Relaxed structures: Tl3Hf on amorphous ZrO2

The learned potential PET-MAD made the oxide and the electrode by melting and quenching. DFT then relaxed the atoms toward forces of 0.1 eV/Å.

A periodic stack of oxide and electrode (Hf11O84Tl34Zr42), relaxed in r2SCAN:
171
Lattice="10.5 0 0 0 10.5 0 0 0 27.2715" pbc="T T T"
Zr 3.899 9.479 0.007
Zr 1.088 6.1 0.214
Zr 3.26 2.671 0.255
O 8.079 7.721 0.628
Zr 9.389 9.477 0.618
Zr 10.045 2.468 0.85
O 3.33 0.597 1.038
O 0.582 4.31 1.036
Zr 6.71 1.094 1.099
O 0.266 7.847 1.097
O 5.046 8.077 1.126
O 0.182 0.473 1.321
O 5.164 2.771 1.308
O 7.942 2.877 1.354
Zr 6.68 4.45 1.745
O 4.88 5.641 1.73
O 7.71 9.908 1.774
O 2.12 6.135 2.115
O 2.679 8.869 2.085
O 2.503 2.622 2.197
Zr 7.136 7.982 2.365
Zr 1.915 0.29 2.474
Zr 3.859 7.251 2.686
O 7.605 5.965 2.759
O 10.32 2.689 2.923
O 5.891 0.939 3.034
Zr 0.771 7.649 3.117
Zr 1.321 4.179 3.18
Zr 4.375 2.498 3.36
O 8.912 8.108 3.395
O 0 5.777 3.522
O 6.026 3.854 3.627
O 0.63 9.648 3.635
O 5.518 7.872 3.799
O 8.592 0.785 4.041
O 2.996 0.904 4.095
O 3.24 4.148 4.124
O 2.515 7.416 4.304
Zr 8.854 6.295 4.638
Zr 9.59 2.449 4.92
Zr 6.663 0.717 4.954
Zr 9.595 9.753 5.049
O 0.917 3.524 5.082
O 8.647 4.355 5.087
O 5.04 2.109 5.261
O 10.408 7.69 5.423
O 7.599 9.361 5.532
Zr 6.472 4.043 5.584
O 7.023 6.304 5.651
O 7.56 2.274 5.917
Zr 5.873 8.037 5.897
O 5.166 10.068 5.945
O 10.264 0.862 5.968
Zr 3.355 0.575 6.077
Zr 2.868 4.039 6.191
Zr 2.156 7.571 6.263
O 4.819 4.511 6.507
O 4.148 7.516 6.579
O 2.192 9.57 6.599
O 1.996 5.677 6.905
O 2.805 2.218 7.009
Tl 7.244 8.437 8.864
Tl 9.114 2.267 9.205
Tl 3.889 6.669 9.488
Tl 5.944 1.687 9.633
Tl 0.129 9.593 9.658
Tl 6.856 4.961 9.971
Tl 3.013 1.217 10.536
Tl 3.923 4.087 11.364
Tl 10.448 4.091 11.404
Tl 8.669 7.051 11.382
Tl 5.141 8.999 11.419
Tl 8.119 10.305 11.369
Tl 1.284 6.691 11.588
Tl 0.384 1.246 12.24
Tl 2.342 9.291 12.402
Tl 7.702 3.454 12.681
Tl 5.727 6.248 12.784
Tl 5.719 1.104 12.907
Hf 9.949 8.967 13.358
Tl 2.513 5.055 13.967
Hf 6.947 8.779 14.096
Tl 3.036 1.935 14.206
Hf 5.353 3.833 14.518
Hf 8.523 0.867 14.552
Tl 8.6 6.096 14.62
Tl 10.399 3.467 14.905
Tl 4.005 9.354 15.129
Tl 1.481 7.509 15.25
Hf 0.98 0.213 15.359
Tl 4.893 6.418 15.969
Hf 5.882 1.226 16.084
Hf 9.201 8.756 16.154
Tl 7.235 3.628 16.941
Tl 3.56 3.547 16.96
Hf 6.382 8.975 17.046
Tl 8.88 0.896 17.568
Tl 0.126 6.078 17.555
Tl 3.556 0.46 17.753
Tl 7.456 6.343 17.837
Tl 0.986 9.415 18.208
Tl 1.183 3.314 18.791
Tl 4.227 7.937 18.784
Hf 6.464 1.215 19.32
Hf 8.496 8.645 19.425
O 6.208 3.016 20.329
O 9.819 7.446 20.428
Hf 9.844 0.842 20.499
O 4.777 5.324 20.628
O 5.253 0.21 20.655
O 8.315 5.056 20.926
Zr 10.339 5.481 20.854
Zr 6.595 6.262 20.949
O 7.236 8.237 20.998
O 7.895 1.292 21.059
O 3.152 2.332 21.275
O 1.461 6.695 21.279
Zr 0.79 8.674 21.277
O 1.218 0.407 21.358
O 9.951 2.723 21.403
Zr 3.361 0.233 21.614
Zr 3.442 6.67 21.554
O 2.902 8.796 21.609
Zr 7.852 3.216 21.777
Zr 4.737 3.521 21.769
O 9.345 9.766 21.815
Zr 6.902 10.134 21.872
Zr 1.365 3.127 22.104
O 5.351 7.17 22.301
O 2.999 4.698 22.415
O 6.423 4.605 22.604
O 5.918 1.904 22.666
O 0.072 4.849 22.799
O 5.343 9.844 23.242
O 0.657 8.522 23.529
O 3.114 0.783 23.562
O 3.22 6.995 23.712
O 7.759 0.321 23.848
O 8.399 3.219 23.792
Zr 9.317 9.41 23.903
O 7.652 8.16 24.03
O 4.524 3.349 24.054
Zr 5.403 7.958 24.15
O 1.542 3.262 24.289
Zr 5.093 1.208 24.389
Zr 3.046 4.869 24.476
O 10.267 0.699 24.569
Zr 6.456 4.254 24.707
O 8.086 5.543 24.665
Zr 10.002 4.697 24.788
O 4.974 5.721 24.897
Zr 2.083 8.074 24.983
Zr 1.716 1.185 25.132
Zr 8.507 1.686 25.18
O 4.002 8.976 25.237
O 1.363 5.916 25.273
O 6.531 2.338 25.524
O 3.69 1.585 25.887
Zr 8.098 7.166 25.948
O 9.391 8.84 25.934
O 9.584 3.204 26.113
O 6.092 7.569 26.064
O 1.851 9.83 26.061
O 9.771 6.014 26.459
O 3.355 4.569 26.678
O 1.363 2.139 26.9
O 2.882 7.297 26.874
O 6.517 4.995 26.958
Zr 4.819 6.216 27.025
O 5.638 0.055 27.053
O 8.59 0.861 27.105

A periodic stack of oxide and electrode (Hf11O84Tl34Zr42), relaxed in r2SCAN:
171
Lattice="10.5 0 0 0 10.5 0 0 0 27.0596" pbc="T T T"
O 5.528 10.16 0.073
Zr 6.603 5.547 0.153
Zr 1.774 3.003 0.352
O 2.768 1.19 0.624
Zr 9.139 3.339 0.632
Zr 7.024 0.936 0.724
O 0.376 4.608 0.962
O 2.709 6.438 1.299
O 10.445 7.236 1.39
Zr 8.905 8.748 1.442
O 0.009 2.064 1.57
O 8.42 5.139 1.629
O 7.633 2.722 1.845
Zr 1.835 8.449 1.787
O 3.109 3.375 1.954
O 5.659 5 1.987
O 0.171 9.661 2.234
O 8.184 0.165 2.342
O 5.557 1.256 2.257
O 3.228 9.804 2.509
Zr 3.587 1.374 2.571
Zr 3.624 5.277 2.729
O 7.831 7.743 2.678
Zr 10.356 5.642 2.773
Zr 10.156 0.896 3.201
Zr 7.192 4.286 3.209
O 1.637 1.437 3.645
O 1.59 4.971 3.705
O 4.511 6.84 3.742
O 2.147 7.792 3.661
O 5.824 9.501 3.661
Zr 6.798 0.787 4.012
O 9.145 4.58 4.045
O 6.256 2.867 4.322
O 10.172 7.016 4.348
Zr 3.964 8.885 4.266
O 8.674 1.845 4.364
Zr 7.027 8.042 4.487
O 4.015 0.959 4.588
O 3.973 4.361 4.676
O 6.906 5.827 4.719
O 8.086 9.742 4.881
O 0.032 0.269 5.383
Zr 2.013 0.929 5.54
Zr 1.982 4.31 5.638
Zr 1.356 7.448 5.566
Zr 4.914 6.029 5.734
O 5.317 8.027 5.741
O 2.562 9.413 5.654
Zr 9.03 5.785 5.756
Zr 5.013 2.601 5.965
O 0.608 2.787 6.034
O 6.238 0.889 6.105
O 2.911 6.215 6.178
O 8.201 7.557 6.236
Zr 9.211 2.247 6.259
O 0.476 5.561 6.305
O 3.01 2.574 6.399
Zr 9.235 9.353 6.565
O 8.462 4.141 6.826
O 5.556 4.43 6.867
O 0.377 8.399 6.953
O 8.769 0.632 7.453
Hf 6.836 0.964 8.05
Hf 6.969 3.904 8.22
Tl 5.54 7.564 8.773
Tl 4.194 1.938 9.352
Tl 3.535 5.109 9.682
Tl 8.512 8.328 9.74
Tl 9.89 4.352 9.87
Tl 1.152 7.18 10.173
Tl 5.853 10.025 10.539
Tl 7.375 2.413 10.788
Tl 6.733 5.571 10.798
Tl 1.468 2.351 10.857
Tl 1.987 9.932 11.595
Tl 3.884 7.338 11.845
Tl 9.452 10.466 11.756
Tl 9.436 6.478 12.232
Tl 4.617 2.521 12.481
Hf 6.727 8.058 12.648
Tl 1.841 4.866 12.919
Hf 7.118 0.816 13.264
Tl 9.49 3.234 13.418
Hf 4.356 9.933 13.413
Tl 2.105 1.728 14.114
Tl 6.801 5.396 14.098
Hf 4.524 7.262 15.059
Tl 8.98 7.598 15.127
Tl 9.567 0.31 15.246
Tl 2.088 9.16 15.188
Tl 6.505 9.376 15.441
Tl 7.05 2.685 15.48
Tl 4.15 4.214 15.601
Hf 4.546 1.17 15.9
Tl 0.5 3.322 16.253
Tl 1.885 6.31 16.302
Tl 7.353 5.049 17.316
Hf 4.153 9.103 17.834
Tl 6.726 0.505 17.939
Tl 9.957 6.757 17.882
Tl 0.698 9.625 17.868
Hf 7.096 7.991 17.99
Tl 2.613 1.484 18.098
Tl 4.567 6.157 18.251
Hf 5.284 3.084 18.356
Tl 9.35 1.986 18.656
Hf 2.178 4.282 18.764
O 3.884 9.414 19.837
O 7.576 8.347 19.895
O 0.62 4.732 20.056
O 5.493 2.923 20.344
O 1.067 8.048 20.726
Zr 9.477 8.283 20.7
O 3.014 4.427 20.84
Zr 5.753 8.932 20.795
O 8.449 3.249 20.877
Zr 2.031 6.203 21.013
O 9.489 10.218 21.112
Zr 3.615 2.635 21.304
O 8.976 6.282 21.403
Zr 2.528 9.412 21.439
O 2.359 0.992 21.622
Zr 9.826 4.44 21.591
O 3.407 7.406 21.817
O 6.739 10.419 21.815
Zr 6.774 3.17 22.042
O 6.146 7.441 22.113
O 4.359 9.586 22.474
O 5.036 2.07 22.714
O 1.053 5.764 22.799
O 9.068 8.366 22.861
Zr 8.573 10.407 22.876
O 1.166 9.616 23.033
O 0.163 3.206 23.142
O 5.704 4.512 23.072
O 8.283 4.417 23.233
Zr 7.867 6.511 23.219
Zr 1.302 1.225 23.438
O 2.753 3.088 23.375
O 7.493 1.844 23.462
Zr 4.565 7.455 23.563
Zr 5.596 0.311 23.655
O 9.849 0.988 24.029
Zr 0.596 7.887 24.188
Zr 1.48 4.403 24.368
O 7.228 9.819 24.434
O 3.823 5.701 24.527
O 9.483 6.452 24.475
O 2.623 7.875 24.54
Zr 8.972 2.896 24.618
Zr 4.621 3.578 24.571
O 6.486 7.068 24.601
O 4.794 9.157 24.905
O 2.254 0.714 25.017
O 4.858 1.475 25.219
O 1.252 5.993 25.722
O 0.286 3.105 25.821
O 10.455 8.306 25.946
O 2.888 3.804 25.979
Zr 6.572 8.652 26.03
O 5.796 4.182 26.082
O 8.541 4.643 26.158
Zr 3.626 10.473 26.241
Zr 3.159 6.781 26.277
O 8.155 2.008 26.404
Zr 9.834 6.299 26.509
O 5.195 6.99 26.867
O 7.957 7.253 26.986
O 2.769 8.717 27.041
O 8.013 9.789 27.04

A periodic stack of oxide and electrode (Hf11O84Tl34Zr42), relaxed in r2SCAN:
171
Lattice="10.5 0 0 0 10.5 0 0 0 26.83" pbc="T T T"
Zr 4.391 0.633 0.022
O 2.744 2.18 0.133
O 5.4 5.387 0.138
Zr 3.715 4.12 0.196
Zr 7.458 9.531 0.173
Zr 7.341 2.215 0.349
O 9.219 3.329 0.291
O 1.426 8.233 0.529
O 5.242 2.546 0.571
O 0.683 0.786 0.888
O 2.575 5.632 0.991
O 9.358 8.863 0.99
O 8.507 0.686 1.065
O 7.727 6.053 1.147
O 6.029 0.316 1.36
O 3.24 10.332 1.404
O 10.439 5.893 1.632
O 1 3.336 1.742
Zr 5.725 6.715 1.651
O 4.284 8.107 1.905
O 6.944 8.398 2.021
Zr 2.312 1.651 2.241
O 7.326 3.159 2.196
Zr 9.406 3.879 2.33
O 3.613 3.65 2.358
Zr 8.924 7.249 2.45
Zr 2.191 8.617 2.417
Zr 9.795 0.037 2.52
Zr 5.146 9.69 2.901
Zr 1.959 4.92 2.978
O 1.389 0.004 3.136
Zr 5.474 2.746 3.086
O 4.266 1.169 3.222
O 9.753 2.016 3.24
O 10.478 8.506 3.24
O 8.54 5.369 3.38
O 5.737 6.13 3.474
O 2.138 6.889 3.491
O 3.468 9.312 3.981
O 0.2 4.382 4.059
O 8.718 10.17 4.24
O 2.012 2.243 4.266
O 6.707 1.704 4.579
O 8.426 7.465 4.629
O 6.101 9.197 4.725
O 5.088 3.639 4.809
O 2.672 4.898 4.939
Zr 2.4 0.166 5.109
Zr 0.083 2.433 5.149
Zr 6.176 7.062 5.219
Zr 9.188 5.477 5.272
Zr 10.076 8.786 5.371
Zr 7.319 0.048 5.65
O 0.37 0.493 5.608
Zr 2.403 6.836 5.635
O 1.649 8.799 5.711
O 8.88 3.437 5.756
O 0.152 6.757 5.833
O 4.335 7.121 5.841
O 7.17 5.324 5.853
Zr 6.724 3.298 6.033
Zr 3.353 3.289 6.148
O 3.546 1.273 6.239
O 1.233 3.238 6.687
O 8.731 9.464 6.803
O 7.297 1.581 7.127
O 5.16 3.455 7.399
Tl 6.593 7.066 8.307
Hf 1.299 3.71 8.592
Tl 3.016 6.288 8.629
Tl 1.262 8.904 8.628
Hf 8.726 9.406 8.884
Tl 2.809 1.003 9.033
Hf 7.275 1.675 9.123
Hf 4.375 3.555 9.25
Tl 9.898 5.983 9.285
Tl 10.136 1.557 9.836
Hf 5.876 9.447 9.876
Tl 7.133 4.377 10.474
Hf 4.968 6.402 10.934
Hf 7.809 7.539 11.147
Tl 3 8.585 11.23
Tl 2.109 4.642 11.295
Tl 5.126 1.213 11.483
Tl 0.038 8.78 11.624
Hf 8.063 0.042 11.712
Tl 1.973 1.081 12.332
Tl 9.84 5.573 12.646
Tl 4.67 3.773 12.731
Hf 5.673 8.749 12.885
Tl 7.697 2.807 13.233
Hf 6.604 5.813 13.483
Tl 3.363 6.51 13.833
Tl 9.889 0.677 14.101
Tl 8.479 8.227 14.175
Tl 1.007 3.577 14.509
Tl 3.415 9.75 14.532
Tl 6.587 0.339 14.89
Tl 0.764 7.75 15.218
Tl 8.582 4.856 15.541
Tl 4.103 2.016 15.645
Tl 5.777 7.865 15.923
Tl 1.285 0.127 16.43
Tl 3.214 4.768 16.44
Tl 7.4 2.212 17.043
Tl 8.844 9.958 17.152
Tl 5.962 5.099 17.3
Tl 0.501 5.636 17.441
Tl 2.99 8 17.479
Tl 0.299 2.525 17.796
Tl 8.323 7.177 18.034
Hf 8.609 4.386 18.875
O 1.791 6.544 19.687
O 2.795 9.715 20.041
O 5.049 1.383 20.115
O 4.179 4.609 20.222
O 7.231 3.984 20.294
O 10.11 8.531 20.439
O 6.704 9.428 20.405
Zr 4.755 9.968 20.604
O 9.745 4.535 20.839
O 0.829 1.391 20.924
Zr 5.324 3.183 20.875
Zr 0.185 6.527 20.872
Zr 3.245 6.214 20.97
Zr 1.088 9.854 20.962
O 4.519 7.738 21.269
Zr 8.149 8.498 21.295
O 6.884 6.727 21.474
Zr 0.385 3.061 21.843
O 1.558 4.928 22.029
Zr 7.969 5.129 21.962
O 1.687 7.673 22.096
O 9.203 9.976 22.504
O 4.405 10.422 22.527
O 4.156 2.623 22.59
O 6.352 3.972 22.611
O 9.325 6.826 22.574
O 1.72 10.139 22.835
O 9.3 2.643 22.929
O 4.017 5.689 22.898
Zr 5.562 6.995 22.994
O 6.779 1.182 23.256
O 7.052 8.646 23.306
Zr 2.901 1.126 23.487
O 1.633 2.727 23.523
Zr 8.751 0.852 23.826
Zr 2.552 4.652 23.905
Zr 2.281 8.335 23.933
O 7.24 6.007 24.008
O 4.37 8.3 24.021
Zr 5.728 2.82 24.093
Zr 5.705 9.993 24.146
Zr 8.838 7.691 24.447
O 4.481 1.178 24.814
O 2.283 6.444 24.872
O 0.409 8.11 24.931
O 4.116 3.893 25.005
O 10.37 1.229 25.232
O 2.274 10.117 25.243
O 8.937 9.627 25.289
O 7.058 3.55 25.512
O 7.107 0.793 25.656
O 9.499 6.046 25.654
O 1.483 4.29 25.828
O 7.371 7.666 25.957
Zr 7.508 5.51 26.064
O 5.396 9.505 26.102
Zr 0.385 9.821 26.191
Zr 0.584 2.599 26.549
Zr 0.933 6.366 26.565

A periodic stack of oxide and electrode (Hf11O84Tl34Zr42), relaxed in r2SCAN:
171
Lattice="10.5 0 0 0 10.5 0 0 0 26.9115" pbc="T T T"
O 5.776 3.507 0.003
Zr 3.284 9.182 0.004
Zr 7.409 4.946 0.1
Zr 6.956 8.364 0.06
O 8.333 2.773 0.168
O 7.791 10.216 0.152
Zr 6.515 1.503 0.275
Zr 3.965 5.514 0.453
O 1.918 5.74 0.555
O 10.166 1.01 0.947
O 8.099 6.94 1.076
O 0.28 3.503 1.173
O 3.701 7.527 1.178
O 10.164 8.795 1.333
O 2.373 10.068 1.511
O 4.987 1.147 1.71
O 3.252 3.896 1.678
O 5.937 8.787 1.895
O 0.005 6.296 2.033
O 7.791 4.317 2.091
O 5.34 5.753 2.084
O 7.412 1.449 2.214
Zr 9.064 2.636 2.191
Zr 1.335 4.758 2.315
Zr 0.657 10.355 2.443
Zr 3.749 2.238 2.866
Zr 4.657 7.465 2.968
Zr 9.235 7.585 3.032
Zr 6.327 10.463 3.168
O 1.964 1.352 3.425
O 8.14 9.386 3.385
O 9.882 1.211 3.578
O 10.172 3.819 3.618
Zr 6.596 4.883 3.604
O 2.728 6.728 3.682
O 5.049 3.493 3.909
O 7.703 6.591 4.003
O 0.18 9.018 3.989
O 2.274 3.837 4.154
O 4.728 0.964 4.345
O 5.389 8.89 4.386
Zr 0.677 2.45 4.704
O 5.223 6.207 4.702
O 10.222 6.545 4.805
O 7.239 0.823 4.963
O 7.52 3.798 5.055
Zr 8.956 10.313 5.106
Zr 1.555 7.529 5.158
Zr 3.61 4.992 5.266
Zr 5.796 2.355 5.715
O 2.563 9.17 5.697
Zr 9.094 5.106 5.803
Zr 6.723 7.578 5.848
Zr 4.396 9.886 5.989
O 8.3 8.794 6.117
O 10.304 1.084 6.173
O 0.104 3.655 6.305
O 2.402 6.143 6.292
O 4.566 3.799 6.464
O 7.552 6.054 6.686
O 5.027 1.019 6.929
O 5.357 8.476 6.969
Hf 10.304 2.321 7.791
Tl 0.298 8.9 8.602
Tl 9.524 5.831 8.751
Tl 7.527 3.061 8.881
Tl 3.13 4.405 9.104
Tl 2.285 1.262 9.408
Tl 7.168 8.394 9.715
Tl 9.191 0.641 10.085
Tl 0.102 3.462 10.618
Tl 6.167 5.243 10.902
Tl 4.349 8.337 11.037
Tl 4.922 2.228 11.146
Tl 1.353 6.669 11.098
Hf 8.938 5.77 11.732
Tl 9.406 8.672 11.926
Tl 1.87 9.686 11.954
Hf 7.981 2.843 12.178
Tl 3.655 5.332 12.654
Tl 2.3 2.486 12.863
Hf 10.119 0.905 13.069
Tl 6.601 0.35 13.199
Tl 6.565 7.568 13.233
Hf 10.347 3.873 13.784
Tl 7.643 4.995 14.402
Tl 0.241 6.924 14.352
Tl 3.647 0.479 14.48
Tl 5.262 3.279 14.585
Tl 3.096 7.88 14.567
Tl 8.871 9.368 14.98
Hf 8.382 1.953 15.289
Tl 2.222 4.677 15.542
Hf 5.698 9.091 15.68
Hf 5.173 6.159 16.113
Tl 0.545 1.198 16.369
Hf 7.844 7.072 16.544
Tl 9.655 4.348 16.708
Tl 6.035 1.166 16.994
Tl 3.046 10.131 17.548
Tl 3.857 3.184 17.588
Tl 2.869 6.83 17.765
Tl 0.002 7.244 17.78
Tl 6.767 4.334 17.925
Tl 8.209 9.708 17.992
Hf 5.424 8.265 18.704
Hf 8.682 2.108 18.8
O 10.286 2.424 20.05
O 0.264 9.492 20.174
O 5.093 6.972 20.277
O 7.401 1.698 20.371
O 5.311 9.725 20.415
O 2.646 0.861 20.539
O 7.531 5.353 20.498
O 10.414 6.069 20.728
Zr 7.307 10.13 20.831
O 4.742 3.885 20.892
Zr 6.798 3.56 21.008
O 2.529 7.669 21.029
Zr 0.52 0.715 21.139
O 2.198 4.338 21.139
Zr 0.098 4.211 21.273
Zr 3.715 5.911 21.34
Zr 6.925 6.912 21.338
Zr 0.475 7.93 21.309
Zr 3.521 9.633 21.455
Zr 3.304 2.552 21.553
O 8.359 8.483 21.62
O 9.204 0.602 22.02
O 8.648 3.667 22.214
O 1.395 2.057 22.545
O 1.655 9.651 22.507
O 5.409 5.988 22.618
O 3.961 0.814 22.782
O 6.314 2.71 22.909
O 6.811 10.314 22.925
O 0.321 4.738 23.232
O 2.933 6.414 23.243
O 4.361 8.683 23.176
O 7.976 6.564 23.284
O 10.457 8.023 23.318
Zr 8.087 1.573 23.447
O 3.479 3.371 23.462
Zr 8.452 8.635 23.725
Zr 8.83 4.879 24
Zr 1.937 8.238 24.202
Zr 2.055 4.893 24.334
Zr 2.345 1.479 24.384
Zr 5.055 6.893 24.439
Zr 5.169 10.343 24.357
O 9.247 2.809 24.581
O 8.923 10.419 24.593
Zr 5.315 3.272 24.677
O 6.494 8.437 24.767
O 7.021 4.53 24.915
O 2.945 10.018 24.95
O 6.619 1.442 25.085
O 1.078 6.425 25.14
O 4.169 1.684 25.324
O 4.085 4.998 25.321
O 1.624 3.233 25.432
O 0.677 0.885 25.498
O 3.523 7.583 25.528
O 8.987 8.094 25.806
O 9.318 5.233 26.09
O 1.111 8.692 26.142
Zr 10.356 2.602 26.264
O 5.926 6.47 26.442
O 5.165 9.86 26.433
Zr 9.837 9.971 26.389
Zr 0.017 6.893 26.896

A periodic stack of oxide and electrode (Hf11O84Tl34Zr42), relaxed in r2SCAN:
171
Lattice="10.5 0 0 0 10.5 0 0 0 27.348" pbc="T T T"
Zr 1.588 2.107 0.081
Zr 1.624 7.708 0.233
Zr 9.215 10.466 0.369
Zr 6.944 2.378 0.544
O 2.934 3.619 0.558
Zr 9.396 5.122 0.63
O 3.296 6.127 0.904
O 2.813 0.731 1.018
O 5.432 9.08 1.009
O 0.579 6.163 1.059
O 0.397 3.526 1.184
O 5.968 6.582 1.257
O 0.269 0.916 1.555
O 5.483 1.167 1.565
O 5.497 3.842 1.58
O 8.183 3.831 1.627
O 2.675 8.64 1.674
O 8.271 9.008 1.704
O 8.116 1.153 1.981
Zr 1.978 4.844 1.961
O 8.687 6.292 2.194
Zr 4.308 7.48 2.276
Zr 6.657 10.064 2.545
Zr 1.869 10.392 2.648
Zr 6.899 5.365 2.699
Zr 9.727 2.169 2.932
Zr 4.917 2.599 3.188
O 3.01 3.764 3.343
O 0.369 8.801 3.275
O 2.459 6.388 3.408
O 5.045 6.006 3.543
Zr 9.017 7.888 3.469
O 3.395 1.224 3.589
O 5.288 8.738 3.634
O 10.431 3.925 3.75
O 6.659 3.665 3.935
O 0.891 1.239 4.024
O 5.889 0.887 4.146
O 2.773 9.345 4.138
O 7.384 6.7 4.304
O 7.841 9.37 4.255
O 8.914 1.375 4.655
O 10.32 6.665 4.891
Zr 1.532 7.897 4.896
Zr 3.661 5.35 4.965
Zr 2.332 2.545 5.128
Zr 4.194 10.391 5.066
O 4.412 3.303 5.238
Zr 5.857 7.505 5.426
Zr 10.331 4.663 5.554
O 3.577 7.334 5.615
Zr 7.341 0.398 5.79
O 1.952 4.649 5.77
Zr 10.462 0.649 5.962
Zr 6.592 3.852 5.952
O 0.827 9.329 6.033
O 2.98 1 6.187
O 8.491 4.391 6.178
O 5.457 5.577 6.154
O 5.718 9.548 6.153
O 0.561 2.583 6.256
O 6.597 2.027 6.649
O 8.876 0.065 6.956
Tl 7.165 7.608 8.319
Tl 3.937 8.363 8.908
Tl 10.297 7.374 9.363
Tl 1.166 10.104 9.649
Tl 3.548 1.837 9.714
Tl 8.353 4.939 9.823
Tl 8.451 10.342 9.844
Tl 9.97 2.401 10.388
Tl 1.458 4.867 10.412
Tl 5.356 6.342 11
Tl 5.344 10.119 11.155
Hf 7.721 7.948 11.486
Tl 6.866 2.941 11.768
Tl 2.717 7.658 11.946
Tl 4.005 3.91 12.285
Tl 10.422 9.229 12.351
Tl 1.846 1.31 12.497
Tl 9.782 5.93 12.491
Hf 7.756 0.228 13.003
Hf 6.907 5.699 13.541
Tl 9.558 2.572 13.646
Hf 4.934 1.333 13.651
Hf 5.745 8.592 13.73
Hf 1.475 4.343 13.886
Hf 8.552 8.082 14.477
Tl 3.987 6.113 14.599
Hf 1.146 7.33 14.579
Tl 3.036 9.698 14.561
Tl 6.702 3.236 15.18
Hf 9.447 5.218 15.429
Tl 0.127 10.355 15.407
Tl 3.328 2.639 15.747
Tl 7.575 0.295 15.984
Tl 6.528 7.148 16.429
Hf 1.689 5.114 16.695
Tl 10.489 2.631 16.876
Tl 4.918 9.86 17.04
Tl 9.967 7.522 17.235
Tl 2.703 7.915 17.226
Tl 4.504 5.265 17.7
Tl 7.718 4.639 17.985
Tl 5.701 2.064 18.294
Tl 1.026 10.398 18.421
Tl 7.699 8.74 18.977
Hf 1.089 6.585 19.573
O 0.969 4.768 20.591
O 2.708 6.882 20.75
O 9.966 6.846 20.843
O 7.097 0.663 20.909
O 10.202 1.367 21.064
O 4.497 4.575 21.196
O 8.338 3.745 21.298
O 5.273 8.951 21.384
O 3.446 0.124 21.5
O 7.127 6.255 21.6
O 1.179 9.244 21.628
Zr 1.526 0.952 21.686
Zr 8.423 1.73 21.839
Zr 6.332 4.444 21.836
Zr 2.657 4.851 21.82
Zr 9.803 5.001 21.848
Zr 3.274 8.546 21.866
Zr 5.434 0.539 22.104
O 2.446 2.741 22.051
Zr 10.393 8.008 22.544
O 8.466 8.637 22.515
O 6.448 2.45 22.581
Zr 6.474 7.833 22.58
O 1.148 6.322 22.864
O 4.474 7.299 23.164
O 10.487 3.709 23.33
O 6.44 9.982 23.476
O 1.355 0.996 23.713
O 4.503 1.614 23.735
O 9.347 6.05 23.671
O 8.875 0.985 23.759
O 2.66 4.606 23.818
O 6.162 4.843 23.801
O 2.636 8.951 23.822
Zr 2.789 2.549 24.23
O 10.284 9.02 24.372
Zr 8.237 9.596 24.383
O 8.023 3.372 24.523
Zr 0.851 5.253 24.642
O 7.153 7.526 24.617
Zr 5.972 2.821 24.719
Zr 9.733 2.479 25.042
Zr 7.83 5.47 25.012
Zr 3.822 7.71 25.064
Zr 1.413 10.014 25.232
O 4.219 3.59 25.516
O 1.236 3.236 25.603
O 1.971 6.661 25.731
O 5.18 9.066 25.811
O 2.862 1.101 25.896
O 9.71 4.684 25.941
O 5.084 6.467 26.137
O 0.206 0.903 26.216
O 5.793 1.428 26.318
O 2.811 9.039 26.418
O 7.936 9.45 26.376
O 6.559 4.036 26.513
O 8.567 1.84 26.788
O 8.05 6.378 26.853
Zr 6.566 7.866 26.914
Zr 4.434 0.106 27.093
Zr 4.63 4.72 27.171
O 0.237 9.028 27.189
